Relaxed structures from a DFT study of Mg on Zn's site at the I2 stacking fault on (0001) in ZnO (P63mc)

They can include metastable forms and reference structures, such as a clean host or a free molecule. Learned potentials proposed many of the starting structures, and made any amorphous part.

A guest at one site (MgO120Zn119), relaxed in r2SCAN:
240
Lattice="9.7068 -5.6042 0 0 11.2085 0 -1.6178 -0.934 26.0828" pbc="T T T"
O 4.854 -2.802 1.966
O 8.09 -2.802 1.966
O 0 0 1.966
O 3.236 0 1.966
O 6.472 0 1.966
O 1.618 2.802 1.966
O 4.854 2.802 1.966
O 8.09 2.802 1.966
O 0.001 5.604 1.966
O 3.236 5.604 1.966
O 6.472 5.604 1.966
O 1.618 8.407 1.965
Zn 6.472 -3.736 2.596
Zn 1.618 -0.934 2.596
Zn 4.854 -0.934 2.596
Zn 8.09 -0.934 2.596
Zn 0.001 1.868 2.596
Zn 3.236 1.868 2.596
Zn 6.472 1.868 2.596
Zn 1.618 4.67 2.596
Zn 4.854 4.67 2.596
Zn 8.09 4.67 2.596
Zn 0.001 7.472 2.596
Zn 3.236 7.472 2.596
O 6.472 -3.736 4.572
O 1.618 -0.933 4.572
O 4.854 -0.934 4.572
O 8.09 -0.934 4.572
O 0.001 1.868 4.573
O 3.236 1.868 4.572
O 6.472 1.868 4.572
O 1.618 4.671 4.572
O 4.854 4.67 4.572
O 8.09 4.671 4.573
O 0.001 7.473 4.572
O 3.236 7.473 4.572
Zn 4.854 -2.802 5.202
Zn 8.09 -2.802 5.203
Zn 0.001 0 5.203
Zn 3.236 0 5.203
Zn 6.472 0 5.202
Zn 1.619 2.802 5.203
Zn 4.854 2.802 5.203
Zn 8.09 2.802 5.202
Zn 0.001 5.605 5.202
Zn 3.236 5.605 5.202
Zn 6.472 5.605 5.202
Zn 1.619 8.407 5.203
O 4.854 -2.802 7.179
O 8.09 -2.802 7.179
O 0 0 7.179
O 3.236 0.001 7.179
O 6.472 0 7.179
O 1.618 2.803 7.18
O 4.853 2.802 7.179
O 8.089 2.802 7.179
O 0 5.605 7.179
O 3.236 5.605 7.179
O 6.471 5.605 7.179
O 1.618 8.408 7.179
Zn 6.472 -3.736 7.809
Zn 1.618 -0.933 7.811
Zn 4.854 -0.934 7.808
Zn 8.09 -0.934 7.809
Zn 0.001 1.868 7.811
Zn 3.235 1.868 7.811
Zn 6.471 1.868 7.809
Zn 1.618 4.671 7.808
Zn 4.853 4.67 7.809
Zn 8.089 4.671 7.808
Zn 0.001 7.473 7.809
Zn 3.236 7.473 7.809
O 6.473 -3.736 9.786
O 1.619 -0.932 9.787
O 4.856 -0.934 9.785
O 8.091 -0.934 9.786
O 0.002 1.868 9.787
O 3.235 1.868 9.787
O 6.471 1.868 9.785
O 1.618 4.673 9.785
O 4.853 4.67 9.786
O 8.088 4.67 9.784
O 0.001 7.474 9.786
O 3.236 7.475 9.786
Zn 4.856 -2.802 10.417
Zn 8.091 -2.802 10.418
Zn -0.005 -0.002 10.42
Zn 3.241 -0.002 10.421
Zn 6.473 0 10.417
Zn 1.618 2.809 10.42
Zn 4.853 2.802 10.418
Zn 8.088 2.802 10.417
Zn 0.001 5.607 10.417
Zn 3.236 5.607 10.417
Zn 6.47 5.604 10.417
Zn 1.618 8.409 10.418
O 4.856 -2.802 12.398
O 8.092 -2.803 12.4
O 0.008 0.005 12.402
O 3.228 0.005 12.402
O 6.473 -0.001 12.398
O 1.618 2.793 12.402
O 4.851 2.801 12.4
O 8.087 2.802 12.398
O 0.001 5.607 12.399
O 3.235 5.607 12.399
O 6.47 5.603 12.398
O 1.618 8.41 12.4
Zn 8.089 -4.676 13.027
Zn 3.241 -1.864 13.028
Zn 6.475 -1.87 13.032
Mg 1.618 0.935 13.035
Zn 4.854 0.928 13.028
Zn 8.089 0.934 13.032
Zn 0.006 3.739 13.027
Zn 3.231 3.74 13.027
Zn 6.468 3.734 13.032
Zn 1.618 6.543 13.032
Zn 4.854 6.539 13.032
Zn -0.005 9.344 13.027
O 8.091 -4.67 15.012
O 3.235 -1.867 15.013
O 6.472 -1.868 15.013
O 1.618 0.934 15.003
O 4.852 0.934 15.012
O 8.09 0.934 15.014
O 0.001 3.735 15.012
O 3.235 3.735 15.012
O 6.472 3.736 15.013
O 1.618 6.539 15.013
O 4.854 6.538 15.014
O 0.002 9.342 15.012
Zn 6.474 -3.737 15.643
Zn 1.618 -0.93 15.649
Zn 4.854 -0.934 15.644
Zn 8.091 -0.935 15.643
Zn 0.004 1.866 15.649
Zn 3.232 1.866 15.649
Zn 6.47 1.867 15.643
Zn 1.618 4.67 15.643
Zn 4.853 4.669 15.643
Zn 8.09 4.67 15.643
Zn 0.001 7.474 15.643
Zn 3.236 7.474 15.643
O 6.472 -3.736 17.62
O 1.618 -0.934 17.624
O 4.854 -0.934 17.621
O 8.09 -0.934 17.62
O 0.001 1.868 17.623
O 3.236 1.868 17.623
O 6.472 1.868 17.62
O 1.618 4.67 17.621
O 4.854 4.67 17.62
O 8.09 4.67 17.621
O 0.001 7.473 17.62
O 3.236 7.472 17.621
Zn 8.09 0.934 18.25
Zn 4.854 6.538 18.25
Zn 8.089 -4.671 18.251
Zn 3.237 -1.869 18.252
Zn 6.472 -1.868 18.25
Zn 1.618 0.934 18.255
Zn 4.855 0.934 18.252
Zn 0.001 3.737 18.251
Zn 3.236 3.737 18.252
Zn 6.472 3.736 18.25
Zn 1.618 6.538 18.25
Zn 0 9.34 18.252
O 8.09 -4.67 20.228
O 3.237 -1.868 20.228
O 6.472 -1.868 20.227
O 1.619 0.934 20.23
O 4.855 0.934 20.228
O 8.09 0.934 20.227
O 0.001 3.736 20.228
O 3.237 3.736 20.228
O 6.472 3.736 20.227
O 1.619 6.538 20.227
O 4.854 6.538 20.227
O 0.001 9.34 20.228
Zn 6.472 -3.736 20.858
Zn 1.619 -0.935 20.859
Zn 4.855 -0.934 20.858
Zn 8.09 -0.934 20.858
Zn 0.001 1.868 20.859
Zn 3.237 1.868 20.859
Zn 6.473 1.868 20.858
Zn 1.619 4.67 20.858
Zn 4.855 4.67 20.858
Zn 8.09 4.67 20.858
Zn 0.001 7.472 20.858
Zn 3.237 7.472 20.858
O 6.472 -3.736 22.835
O 1.619 -0.934 22.835
O 4.854 -0.934 22.835
O 8.09 -0.934 22.835
O 0.001 1.868 22.835
O 3.237 1.868 22.835
O 6.472 1.868 22.835
O 1.619 4.67 22.835
O 4.854 4.67 22.835
O 8.09 4.67 22.835
O 0.001 7.472 22.835
O 3.237 7.472 22.835
Zn 8.09 -4.67 23.465
Zn 3.237 -1.868 23.465
Zn 6.472 -1.868 23.465
Zn 1.619 0.934 23.465
Zn 4.855 0.934 23.465
Zn 8.09 0.934 23.465
Zn 0.001 3.736 23.465
Zn 3.237 3.736 23.465
Zn 6.472 3.736 23.465
Zn 1.619 6.538 23.465
Zn 4.854 6.538 23.465
Zn 0.001 9.34 23.465
O 8.09 -4.67 25.442
O 3.236 -1.868 25.442
O 6.472 -1.868 25.442
O 1.619 0.934 25.442
O 4.854 0.934 25.442
O 8.09 0.934 25.442
O 0.001 3.736 25.442
O 3.236 3.736 25.442
O 6.472 3.736 25.442
O 1.619 6.538 25.442
O 4.854 6.538 25.442
O 0.001 9.34 25.442
Zn 3.236 -3.736 26.072
Zn 6.472 -3.736 26.072
Zn -1.617 -0.934 26.072
Zn 1.619 -0.934 26.072
Zn 4.854 -0.934 26.072
Zn 0.001 1.868 26.072
Zn 3.236 1.868 26.072
Zn 6.472 1.868 26.072
Zn -1.617 4.67 26.072
Zn 1.619 4.67 26.072
Zn 4.854 4.67 26.072
Zn 0.001 7.472 26.072

A guest at one site (MgO120Zn119), relaxed in r2SCAN:
240
Lattice="9.7068 -5.6042 0 0 11.2085 0 -1.6178 -0.934 26.0828" pbc="T T T"
O 4.854 -2.802 1.966
O 8.09 -2.803 1.967
O 0 0 1.967
O 3.235 -0.001 1.967
O 6.471 0 1.966
O 1.617 2.801 1.967
O 4.853 2.802 1.966
O 8.089 2.803 1.967
O 0 5.604 1.966
O 3.236 5.604 1.966
O 6.472 5.604 1.967
O 1.618 8.407 1.967
Zn 6.471 -3.736 2.596
Zn 1.617 -0.934 2.599
Zn 4.853 -0.934 2.596
Zn 8.089 -0.934 2.596
Zn 0 1.867 2.6
Zn 3.235 1.868 2.596
Zn 6.471 1.868 2.596
Zn 1.618 4.67 2.596
Zn 4.853 4.67 2.596
Zn 8.09 4.671 2.6
Zn 0 7.472 2.596
Zn 3.236 7.472 2.596
O 6.471 -3.736 4.573
O 1.616 -0.933 4.576
O 4.853 -0.934 4.572
O 8.089 -0.934 4.572
O 0 1.866 4.577
O 3.236 1.868 4.573
O 6.471 1.868 4.572
O 1.618 4.67 4.572
O 4.854 4.67 4.572
O 8.091 4.671 4.577
O 0 7.472 4.573
O 3.236 7.472 4.572
Zn 4.854 -2.802 5.203
Zn 8.089 -2.802 5.203
Zn 0 0 5.215
Zn 3.236 0 5.203
Zn 6.471 0 5.202
Zn 1.618 2.802 5.203
Zn 4.854 2.802 5.203
Zn 8.089 2.802 5.203
Zn 0 5.604 5.203
Zn 3.236 5.604 5.202
Zn 6.471 5.604 5.203
Zn 1.618 8.406 5.203
O 4.854 -2.803 7.179
O 8.088 -2.8 7.179
O 0 0 7.194
O 3.238 0 7.18
O 6.471 0 7.178
O 1.619 2.804 7.18
O 4.853 2.802 7.179
O 8.088 2.8 7.18
O 0 5.605 7.179
O 3.236 5.604 7.178
O 6.469 5.604 7.179
O 1.619 8.404 7.179
Zn 6.472 -3.737 7.811
Zn 1.626 -0.939 7.813
Zn 4.855 -0.935 7.809
Zn 8.089 -0.932 7.81
Zn 0 1.877 7.814
Zn 3.235 1.868 7.811
Zn 6.469 1.867 7.809
Zn 1.618 4.672 7.81
Zn 4.852 4.669 7.809
Zn 8.081 4.665 7.814
Zn 0 7.473 7.811
Zn 3.237 7.471 7.81
O 6.475 -3.738 9.787
O 1.614 -0.932 9.789
O 4.856 -0.936 9.786
O 8.09 -0.931 9.786
O 0 1.863 9.789
O 3.233 1.866 9.787
O 6.468 1.867 9.786
O 1.617 4.673 9.786
O 4.851 4.668 9.786
O 8.093 4.672 9.789
O 0 7.476 9.787
O 3.239 7.471 9.786
Zn 4.858 -2.805 10.419
Zn 8.094 -2.798 10.415
Mg 0 0 10.405
Zn 3.237 -0.006 10.415
Zn 6.471 0 10.42
Zn 1.613 2.806 10.415
Zn 4.85 2.8 10.419
Zn 8.083 2.804 10.415
Zn 0 5.609 10.419
Zn 3.236 5.604 10.42
Zn 6.47 5.598 10.415
Zn 1.624 8.408 10.415
O 4.854 -2.803 12.4
O 8.09 -2.804 12.399
O 0 0 12.378
O 3.234 0 12.399
O 6.471 0 12.401
O 1.617 2.801 12.399
O 4.853 2.802 12.4
O 8.09 2.803 12.399
O 0 5.604 12.4
O 3.236 5.604 12.401
O 6.472 5.604 12.399
O 1.617 8.407 12.399
Zn 8.095 -4.674 13.033
Zn 3.236 -1.868 13.032
Zn 6.473 -1.869 13.032
Zn 1.611 0.93 13.033
Zn 4.852 0.933 13.032
Zn 8.089 0.935 13.032
Zn 0 3.736 13.032
Zn 3.234 3.735 13.032
Zn 6.471 3.736 13.032
Zn 1.617 6.54 13.032
Zn 4.855 6.537 13.032
Zn 0 9.347 13.033
O 8.09 -4.671 15.013
O 3.236 -1.868 15.014
O 6.472 -1.869 15.014
O 1.617 0.933 15.013
O 4.853 0.934 15.014
O 8.089 0.934 15.014
O 0 3.736 15.014
O 3.235 3.736 15.014
O 6.471 3.736 15.014
O 1.618 6.539 15.014
O 4.854 6.538 15.014
O 0 9.341 15.013
Zn 6.472 -3.737 15.644
Zn 1.618 -0.935 15.645
Zn 4.854 -0.935 15.645
Zn 8.089 -0.934 15.645
Zn 0 1.869 15.645
Zn 3.235 1.867 15.644
Zn 6.471 1.868 15.644
Zn 1.618 4.671 15.645
Zn 4.853 4.67 15.644
Zn 8.088 4.67 15.645
Zn 0 7.473 15.644
Zn 3.236 7.472 15.645
O 6.471 -3.737 17.621
O 1.618 -0.934 17.622
O 4.853 -0.934 17.622
O 8.089 -0.934 17.622
O 0 1.868 17.622
O 3.235 1.868 17.621
O 6.471 1.868 17.622
O 1.618 4.67 17.622
O 4.853 4.67 17.621
O 8.089 4.67 17.622
O 0 7.472 17.621
O 3.236 7.472 17.622
Zn 8.089 -4.67 18.252
Zn 3.236 -1.868 18.252
Zn 6.471 -1.868 18.251
Zn 1.618 0.934 18.252
Zn 4.853 0.934 18.251
Zn 8.089 0.934 18.251
Zn 0 3.736 18.252
Zn 3.235 3.736 18.251
Zn 6.471 3.736 18.252
Zn 1.618 6.538 18.251
Zn 4.854 6.538 18.251
Zn 0 9.34 18.252
O 8.089 -4.67 20.229
O 3.236 -1.868 20.229
O 6.471 -1.868 20.228
O 1.618 0.934 20.229
O 4.853 0.934 20.228
O 8.089 0.934 20.228
O 0 3.736 20.229
O 3.236 3.736 20.228
O 6.471 3.736 20.228
O 1.618 6.538 20.228
O 4.853 6.538 20.228
O 0 9.34 20.229
Zn 6.471 -3.736 20.859
Zn 1.618 -0.934 20.859
Zn 4.854 -0.934 20.859
Zn 8.089 -0.934 20.859
Zn 0 1.868 20.859
Zn 3.236 1.868 20.859
Zn 6.471 1.868 20.859
Zn 1.618 4.67 20.859
Zn 4.853 4.67 20.859
Zn 8.089 4.67 20.859
Zn 0 7.472 20.859
Zn 3.236 7.472 20.859
O 6.471 -3.737 22.835
O 1.618 -0.934 22.836
O 4.853 -0.934 22.835
O 8.089 -0.934 22.836
O 0 1.868 22.835
O 3.235 1.868 22.836
O 6.471 1.868 22.835
O 1.618 4.67 22.835
O 4.853 4.67 22.835
O 8.089 4.67 22.835
O 0 7.472 22.835
O 3.235 7.472 22.835
Zn 8.089 -4.671 23.466
Zn 3.235 -1.868 23.466
Zn 6.471 -1.869 23.466
Zn 1.617 0.934 23.466
Zn 4.853 0.934 23.466
Zn 8.089 0.934 23.466
Zn 0 3.736 23.466
Zn 3.236 3.736 23.466
Zn 6.471 3.736 23.466
Zn 1.618 6.538 23.466
Zn 4.853 6.538 23.466
Zn 0 9.34 23.466
O 8.089 -4.671 25.442
O 3.235 -1.868 25.442
O 6.471 -1.869 25.442
O 1.617 0.934 25.443
O 4.854 0.934 25.442
O 8.089 0.934 25.442
O 0 3.736 25.442
O 3.236 3.736 25.442
O 6.471 3.736 25.442
O 1.617 6.538 25.442
O 4.854 6.538 25.443
O 0 9.34 25.442
Zn 3.236 -3.736 26.072
Zn 6.471 -3.737 26.073
Zn -1.618 -0.934 26.073
Zn 1.617 -0.934 26.073
Zn 4.853 -0.934 26.072
Zn 0 1.868 26.073
Zn 3.235 1.868 26.072
Zn 6.471 1.868 26.073
Zn -1.618 4.67 26.072
Zn 1.618 4.67 26.072
Zn 4.854 4.67 26.073
Zn 0 7.473 26.073

A guest at one site (MgO120Zn119), relaxed in r2SCAN:
240
Lattice="9.7068 -5.6042 0 0 11.2085 0 -1.6178 -0.934 26.0828" pbc="T T T"
O 4.854 -2.802 1.966
O 8.09 -2.802 1.965
O 0.001 0 1.965
O 3.236 0 1.965
O 6.472 0 1.966
O 1.618 2.802 1.965
O 4.854 2.802 1.965
O 8.09 2.802 1.966
O 0 5.604 1.965
O 3.236 5.604 1.965
O 6.472 5.604 1.966
O 1.618 8.406 1.965
Zn 6.472 -3.736 2.596
Zn 1.618 -0.934 2.596
Zn 4.854 -0.934 2.596
Zn 8.09 -0.934 2.596
Zn 0 1.868 2.596
Zn 3.236 1.868 2.595
Zn 6.472 1.868 2.595
Zn 1.618 4.67 2.596
Zn 4.854 4.67 2.595
Zn 8.09 4.67 2.596
Zn 0.001 7.472 2.596
Zn 3.236 7.472 2.596
O 6.472 -3.736 4.572
O 1.618 -0.934 4.572
O 4.854 -0.934 4.572
O 8.09 -0.934 4.572
O 0.001 1.868 4.572
O 3.236 1.868 4.572
O 6.472 1.868 4.572
O 1.619 4.67 4.572
O 4.854 4.67 4.572
O 8.09 4.67 4.572
O 0.001 7.472 4.572
O 3.236 7.472 4.572
Zn 4.854 -2.802 5.202
Zn 8.09 -2.802 5.203
Zn 0.001 0 5.202
Zn 3.236 0 5.202
Zn 6.472 0 5.202
Zn 1.619 2.802 5.202
Zn 4.854 2.802 5.202
Zn 8.09 2.802 5.202
Zn 0.001 5.604 5.202
Zn 3.236 5.604 5.202
Zn 6.472 5.604 5.202
Zn 1.619 8.406 5.202
O 4.854 -2.802 7.179
O 8.09 -2.802 7.179
O 0.001 0 7.179
O 3.236 0 7.179
O 6.472 0 7.179
O 1.618 2.802 7.179
O 4.854 2.802 7.178
O 8.09 2.802 7.179
O 0.001 5.604 7.179
O 3.236 5.604 7.179
O 6.472 5.604 7.179
O 1.618 8.406 7.179
Zn 6.472 -3.736 7.809
Zn 1.619 -0.934 7.809
Zn 4.854 -0.934 7.809
Zn 8.09 -0.934 7.809
Zn 0.001 1.868 7.809
Zn 3.236 1.868 7.809
Zn 6.471 1.868 7.809
Zn 1.618 4.67 7.809
Zn 4.854 4.67 7.809
Zn 8.09 4.67 7.809
Zn 0.001 7.472 7.809
Zn 3.236 7.472 7.809
O 6.472 -3.736 9.786
O 1.619 -0.934 9.786
O 4.854 -0.934 9.786
O 8.09 -0.934 9.785
O 0.001 1.868 9.786
O 3.236 1.868 9.785
O 6.471 1.868 9.786
O 1.619 4.67 9.786
O 4.854 4.67 9.786
O 8.09 4.67 9.785
O 0.001 7.472 9.786
O 3.236 7.473 9.785
Zn 4.854 -2.802 10.417
Zn 8.09 -2.802 10.417
Zn 0.001 0 10.416
Zn 3.236 0.001 10.419
Zn 6.472 0 10.416
Zn 1.619 2.802 10.419
Zn 4.853 2.802 10.419
Zn 8.089 2.802 10.417
Zn 0.001 5.604 10.417
Zn 3.236 5.604 10.416
Zn 6.472 5.604 10.417
Zn 1.619 8.407 10.417
O 4.854 -2.801 12.399
O 8.091 -2.803 12.399
O -0.001 -0.001 12.398
O 3.236 0.002 12.4
O 6.473 -0.001 12.398
O 1.62 2.801 12.4
O 4.852 2.801 12.4
O 8.088 2.801 12.398
O 0.002 5.603 12.399
O 3.236 5.606 12.398
O 6.47 5.603 12.399
O 1.618 8.408 12.399
Zn 8.088 -4.671 13.03
Zn 3.236 -1.866 13.032
Zn 6.473 -1.869 13.03
Zn 1.613 0.931 13.035
Zn 4.859 0.931 13.035
Zn 8.091 0.933 13.03
Zn 0.002 3.735 13.032
Zn 3.236 3.742 13.035
Zn 6.47 3.735 13.032
Zn 1.618 6.54 13.03
Zn 4.854 6.54 13.03
Zn -0.001 9.339 13.03
O 8.087 -4.672 15.012
O 3.236 -1.864 15.014
O 6.475 -1.869 15.012
O 1.627 0.939 15.016
O 4.845 0.939 15.016
O 8.092 0.932 15.012
O 0.004 3.734 15.014
O 3.236 3.726 15.016
O 6.468 3.734 15.014
O 1.619 6.541 15.012
O 4.853 6.541 15.012
O -0.002 9.34 15.012
Zn 6.472 -3.736 15.645
Zn 1.612 -0.931 15.64
Zn 4.86 -0.931 15.64
Zn 8.094 -0.936 15.644
Zn 0 1.861 15.64
Zn 6.472 1.861 15.64
Zn 1.625 4.674 15.639
Zn 4.848 4.674 15.64
Zn 8.085 4.668 15.644
Zn 0 7.472 15.645
Zn 3.236 7.477 15.644
Mg 3.236 1.868 15.65
O 6.472 -3.736 17.621
O 1.618 -0.932 17.619
O 4.854 -0.932 17.619
O 8.09 -0.934 17.621
O 0.002 1.867 17.619
O 3.236 1.868 17.614
O 6.47 1.867 17.619
O 1.62 4.669 17.619
O 4.852 4.669 17.619
O 8.089 4.67 17.621
O 0 7.472 17.621
O 3.236 7.472 17.621
Zn 8.091 -4.67 18.25
Zn 3.236 -1.867 18.248
Zn 6.471 -1.867 18.25
Zn 0.001 3.736 18.248
Zn 6.471 3.736 18.248
Zn 4.854 6.537 18.25
Zn 1.622 0.936 18.256
Zn 4.85 0.936 18.256
Zn 8.088 0.934 18.25
Zn 3.236 3.732 18.256
Zn 1.618 6.537 18.25
Zn 0.001 9.341 18.25
O 8.09 -4.67 20.227
O 3.236 -1.868 20.226
O 6.472 -1.868 20.227
O 1.619 0.934 20.231
O 4.854 0.934 20.231
O 8.09 0.934 20.227
O 0.001 3.736 20.226
O 3.236 3.736 20.231
O 6.472 3.736 20.226
O 1.618 6.538 20.227
O 4.854 6.538 20.227
O 0.001 9.34 20.227
Zn 6.472 -3.736 20.857
Zn 1.619 -0.935 20.858
Zn 4.854 -0.935 20.858
Zn 8.09 -0.934 20.856
Zn 0 1.869 20.858
Zn 3.236 1.868 20.861
Zn 6.473 1.869 20.858
Zn 1.618 4.671 20.858
Zn 4.855 4.671 20.858
Zn 8.089 4.67 20.857
Zn 0.001 7.472 20.857
Zn 3.236 7.473 20.857
O 6.472 -3.736 22.834
O 1.618 -0.934 22.835
O 4.854 -0.934 22.835
O 8.09 -0.934 22.834
O 0 1.868 22.835
O 3.236 1.868 22.837
O 6.472 1.868 22.835
O 1.618 4.67 22.835
O 4.854 4.67 22.835
O 8.089 4.67 22.834
O 0 7.472 22.834
O 3.236 7.472 22.834
Zn 8.089 -4.67 23.464
Zn 3.236 -1.868 23.465
Zn 6.472 -1.868 23.464
Zn 1.618 0.934 23.465
Zn 4.854 0.934 23.465
Zn 8.09 0.934 23.465
Zn 0 3.736 23.465
Zn 3.236 3.737 23.465
Zn 6.472 3.736 23.465
Zn 1.618 6.539 23.465
Zn 4.854 6.539 23.464
Zn 0 9.34 23.464
O 8.089 -4.67 25.441
O 3.236 -1.868 25.442
O 6.472 -1.868 25.441
O 1.618 0.934 25.442
O 4.854 0.934 25.442
O 8.09 0.934 25.441
O 0 3.736 25.441
O 3.236 3.736 25.442
O 6.472 3.736 25.442
O 1.618 6.538 25.441
O 4.854 6.538 25.441
O 0 9.34 25.441
Zn 3.236 -3.736 26.072
Zn 6.472 -3.736 26.071
Zn -1.617 -0.934 26.072
Zn 1.618 -0.934 26.072
Zn 4.854 -0.934 26.072
Zn 0 1.868 26.071
Zn 3.236 1.868 26.071
Zn 6.472 1.868 26.072
Zn -1.617 4.67 26.072
Zn 1.618 4.67 26.072
Zn 4.854 4.67 26.072
Zn 0.001 7.472 26.072

A guest at one site (MgO120Zn119), relaxed in r2SCAN:
240
Lattice="9.7068 -5.6042 0 0 11.2085 0 -1.6178 -0.934 26.0828" pbc="T T T"
O 4.853 -2.803 1.965
O 8.089 -2.803 1.965
O 0 -0.001 1.966
O 3.236 0.001 1.97
O 6.471 -0.001 1.966
O 1.62 2.8 1.97
O 4.852 2.8 1.97
O 8.089 2.802 1.965
O 0 5.603 1.965
O 3.236 5.603 1.966
O 6.471 5.603 1.965
O 1.618 8.406 1.965
Zn 6.471 -3.737 2.594
Zn 1.618 -0.935 2.596
Zn 4.854 -0.935 2.596
Zn 8.089 -0.935 2.595
Zn 0 1.867 2.596
Zn 3.236 1.867 2.608
Zn 6.471 1.867 2.596
Zn 1.618 4.67 2.596
Zn 4.853 4.67 2.596
Zn 8.089 4.67 2.595
Zn 0 7.472 2.594
Zn 3.236 7.471 2.595
O 6.471 -3.737 4.571
O 1.617 -0.936 4.573
O 4.855 -0.936 4.573
O 8.088 -0.934 4.572
O -0.002 1.868 4.573
O 3.236 1.868 4.588
O 6.473 1.868 4.573
O 1.617 4.672 4.573
O 4.855 4.672 4.573
O 8.09 4.67 4.572
O 0 7.472 4.571
O 3.236 7.471 4.572
Zn 4.854 -2.805 5.202
Zn 8.087 -2.801 5.202
Zn 0.001 0 5.204
Zn 3.236 -0.009 5.207
Zn 6.471 0 5.204
Zn 1.61 2.806 5.207
Zn 4.861 2.806 5.207
Zn 8.091 2.803 5.202
Zn -0.002 5.605 5.202
Zn 3.236 5.603 5.204
Zn 6.473 5.605 5.202
Zn 1.618 8.404 5.202
O 4.853 -2.806 7.178
O 8.086 -2.8 7.178
O 0.004 0.002 7.18
O 3.236 0.005 7.183
O 6.468 0.002 7.18
O 1.623 2.799 7.183
O 4.849 2.799 7.183
O 8.092 2.804 7.178
O -0.003 5.605 7.178
O 3.236 5.6 7.18
O 6.475 5.605 7.178
O 1.619 8.402 7.178
Zn 6.471 -3.736 7.811
Zn 1.623 -0.939 7.806
Zn 4.848 -0.939 7.806
Zn 8.085 -0.932 7.81
Zn -0.002 1.875 7.806
Mg 3.236 1.868 7.799
Zn 6.473 1.875 7.806
Zn 1.611 4.668 7.806
Zn 4.86 4.668 7.806
Zn 8.093 4.672 7.81
Zn 0 7.472 7.811
Zn 3.236 7.467 7.81
O 6.472 -3.737 9.787
O 1.62 -0.934 9.785
O 4.853 -0.934 9.785
O 8.09 -0.934 9.786
O 0.002 1.868 9.785
O 3.236 1.868 9.768
O 6.471 1.869 9.785
O 1.618 4.668 9.785
O 4.854 4.668 9.785
O 8.09 4.67 9.786
O 0.001 7.472 9.787
O 3.236 7.472 9.786
Zn 4.854 -2.801 10.418
Zn 8.091 -2.803 10.418
Zn 0.001 0 10.416
Zn 3.236 0.007 10.419
Zn 6.471 0 10.416
Zn 1.624 2.798 10.419
Zn 4.848 2.798 10.419
Zn 8.088 2.801 10.418
Zn 0.002 5.603 10.418
Zn 3.236 5.603 10.416
Zn 6.471 5.603 10.418
Zn 1.619 8.407 10.418
O 4.854 -2.803 12.399
O 8.09 -2.803 12.399
O 0.001 -0.001 12.398
O 3.236 0 12.4
O 6.472 -0.001 12.398
O 1.619 2.801 12.399
O 4.853 2.801 12.4
O 8.089 2.801 12.399
O 0.001 5.603 12.399
O 3.236 5.603 12.398
O 6.471 5.603 12.399
O 1.618 8.406 12.399
Zn 8.09 -4.671 13.031
Zn 3.236 -1.868 13.032
Zn 6.472 -1.869 13.031
Zn 1.618 0.933 13.033
Zn 4.855 0.933 13.033
Zn 8.09 0.933 13.031
Zn 0.001 3.735 13.031
Zn 3.236 3.736 13.033
Zn 6.471 3.735 13.032
Zn 1.619 6.538 13.031
Zn 4.854 6.538 13.031
Zn 0 9.34 13.031
O 8.089 -4.671 15.013
O 3.236 -1.869 15.014
O 6.472 -1.869 15.013
O 1.618 0.933 15.014
O 4.854 0.933 15.014
O 8.089 0.933 15.013
O 0.001 3.735 15.014
O 3.236 3.736 15.014
O 6.471 3.735 15.014
O 1.618 6.538 15.013
O 4.854 6.538 15.013
O 0 9.34 15.013
Zn 6.472 -3.737 15.644
Zn 1.618 -0.935 15.645
Zn 4.854 -0.935 15.645
Zn 8.09 -0.935 15.644
Zn 0 1.867 15.645
Zn 3.236 1.867 15.645
Zn 6.472 1.867 15.645
Zn 1.618 4.67 15.645
Zn 4.854 4.67 15.645
Zn 8.089 4.669 15.644
Zn 0 7.472 15.644
Zn 3.236 7.472 15.644
O 6.472 -3.737 17.621
O 1.618 -0.935 17.622
O 4.854 -0.935 17.622
O 8.089 -0.935 17.621
O 0 1.867 17.622
O 3.236 1.867 17.622
O 6.472 1.867 17.622
O 1.618 4.669 17.622
O 4.854 4.669 17.622
O 8.089 4.669 17.621
O 0 7.471 17.621
O 3.236 7.471 17.621
Zn 8.089 -4.671 18.252
Zn 3.236 -1.869 18.252
Zn 6.472 -1.869 18.252
Zn 1.618 0.933 18.252
Zn 4.854 0.933 18.252
Zn 8.089 0.933 18.252
Zn 0 3.735 18.252
Zn 3.236 3.735 18.252
Zn 6.472 3.735 18.252
Zn 1.618 6.537 18.252
Zn 4.854 6.538 18.252
Zn 0 9.339 18.252
O 8.089 -4.671 20.228
O 3.236 -1.869 20.228
O 6.472 -1.869 20.229
O 1.618 0.933 20.228
O 4.854 0.933 20.229
O 8.089 0.933 20.229
O 0 3.735 20.228
O 3.236 3.735 20.228
O 6.472 3.735 20.229
O 1.618 6.537 20.229
O 4.854 6.537 20.229
O 0 9.34 20.228
Zn 6.472 -3.737 20.859
Zn 1.618 -0.935 20.859
Zn 4.854 -0.935 20.859
Zn 8.089 -0.935 20.859
Zn 0 1.867 20.859
Zn 3.236 1.867 20.859
Zn 6.471 1.867 20.859
Zn 1.618 4.669 20.859
Zn 4.854 4.669 20.859
Zn 8.089 4.669 20.859
Zn 0 7.472 20.859
Zn 3.236 7.472 20.859
O 6.471 -3.737 22.835
O 1.618 -0.935 22.835
O 4.853 -0.935 22.836
O 8.089 -0.935 22.835
O 0 1.867 22.835
O 3.235 1.867 22.835
O 6.471 1.867 22.835
O 1.618 4.669 22.836
O 4.853 4.669 22.835
O 8.089 4.669 22.836
O 0 7.472 22.835
O 3.236 7.472 22.835
Zn 8.089 -4.671 23.466
Zn 3.235 -1.869 23.466
Zn 6.471 -1.869 23.465
Zn 1.618 0.933 23.466
Zn 4.853 0.933 23.466
Zn 8.089 0.933 23.465
Zn 0 3.735 23.466
Zn 3.236 3.735 23.466
Zn 6.471 3.735 23.465
Zn 1.618 6.537 23.465
Zn 4.853 6.537 23.465
Zn 0 9.34 23.466
O 8.09 -4.67 25.443
O 3.235 -1.868 25.443
O 6.471 -1.869 25.442
O 1.618 0.933 25.443
O 4.853 0.934 25.443
O 8.089 0.933 25.442
O 0 3.734 25.443
O 3.236 3.734 25.443
O 6.472 3.736 25.442
O 1.618 6.537 25.442
O 4.853 6.538 25.442
O 0.001 9.34 25.443
Zn 6.471 -3.737 26.071
Zn 1.618 -0.934 26.075
Zn 4.853 -0.935 26.072
Zn 0.001 1.867 26.075
Zn 3.235 1.867 26.075
Zn 6.471 1.867 26.071
Zn -1.618 4.669 26.071
Zn 1.618 4.669 26.072
Zn 4.853 4.669 26.071
Zn 0 7.472 26.071
Zn 3.235 7.472 26.071
Zn -1.618 10.274 26.072
